Relaxed surfaces of Zr5NbC5 (C2/m)

Miller indices refer to the conventional cell with roughly a = 10.4 Å, b = 4.7 Å, c = 6.6 Å, beta = 108.5°. A slab's termination, or an adsorbate's site, needn't be the most stable one. Unless it was free, the lattice is the bulk crystal's, which may come from another functional.

A (010) slab (25 C, 5 Nb and 25 Zr atoms), relaxed in r2SCAN:
55
Lattice="6.6084 0 0 -3.3159 9.8707 0 0 0 24.327" pbc="T T F"
Zr 0 0 7.397
C 1.678 1.605 7.484
C 4.938 1.619 7.521
C -1.658 4.935 7.515
C -1.645 8.252 7.521
C 1.615 8.265 7.484
Zr -0.062 3.2 7.6
Zr 3.375 3.2 7.554
Zr -0.083 6.671 7.554
Zr 3.355 6.671 7.6
Nb 3.304 0 7.756
C 3.304 0 9.808
C -0.026 3.299 9.786
C 3.33 3.299 9.796
Zr 1.646 4.935 9.843
C -0.038 6.572 9.796
C 3.319 6.572 9.786
Zr 1.697 1.733 9.866
Zr 4.917 1.682 9.874
Nb -1.658 4.935 9.868
Zr 1.596 8.138 9.866
Zr -1.625 8.188 9.874
Zr 0 0 12.164
Nb 3.304 0 12.164
C 1.677 1.636 12.164
C 4.932 1.646 12.164
Zr -0.052 3.217 12.164
Zr 3.361 3.245 12.164
C -1.658 4.935 12.164
Zr -0.069 6.626 12.164
Zr 3.345 6.654 12.164
C -1.64 8.225 12.164
C 1.616 8.235 12.164
C 3.304 0 14.519
Zr 1.697 1.733 14.461
Zr 4.917 1.682 14.453
C -0.026 3.299 14.541
C 3.33 3.299 14.531
Nb -1.658 4.935 14.459
Zr 1.646 4.935 14.484
C -0.038 6.572 14.531
C 3.319 6.572 14.541
Zr 1.596 8.138 14.461
Zr -1.625 8.188 14.453
Nb 3.304 0 16.571
Zr -0.062 3.2 16.727
Zr 3.355 6.671 16.727
C 1.678 1.605 16.843
C 4.938 1.619 16.806
Zr 3.375 3.2 16.773
C -1.658 4.935 16.812
Zr -0.083 6.671 16.773
C -1.645 8.252 16.806
C 1.615 8.265 16.843
Zr 0 0 16.93

A (20-1) slab (15 C, 3 Nb and 15 Zr atoms), relaxed in r2SCAN with the first 11 atoms held:
33
Lattice="4.6635 0 0 2.3318 6.9986 0 0 0 26.7753" pbc="T T F"
C 4.664 0.043 12.249
Zr 2.332 4.689 12.16
C 2.332 2.343 12.26
Nb 4.664 2.343 12.26
C 4.664 4.643 12.272
Zr 4.664 6.995 12.361
C 2.332 0.029 14.61
Zr 4.664 0.09 14.615
Zr 2.332 2.283 14.566
C 4.664 2.344 14.571
Zr 4.664 4.685 14.591
Zr 4.664 6.984 7.468
C 2.332 2.396 7.562
C 4.664 4.706 7.627
C 2.332 6.941 7.56
Zr 4.664 2.362 7.67
Nb 2.332 4.707 7.799
Zr 4.664 0.045 9.937
C 4.664 2.343 9.915
Zr 4.664 4.602 9.945
C 2.332 4.686 9.881
Zr 2.332 2.368 9.954
Zr 4.664 2.377 16.815
Nb 2.332 0.012 16.874
C 4.664 0.022 16.942
C 4.664 4.73 16.939
C 2.332 2.316 16.962
Zr 2.332 4.687 16.954
Zr 2.332 2.333 19.137
Zr 2.332 6.966 19.142
C 2.332 0.028 19.25
Zr 4.664 4.797 19.176
C 2.332 4.699 19.25
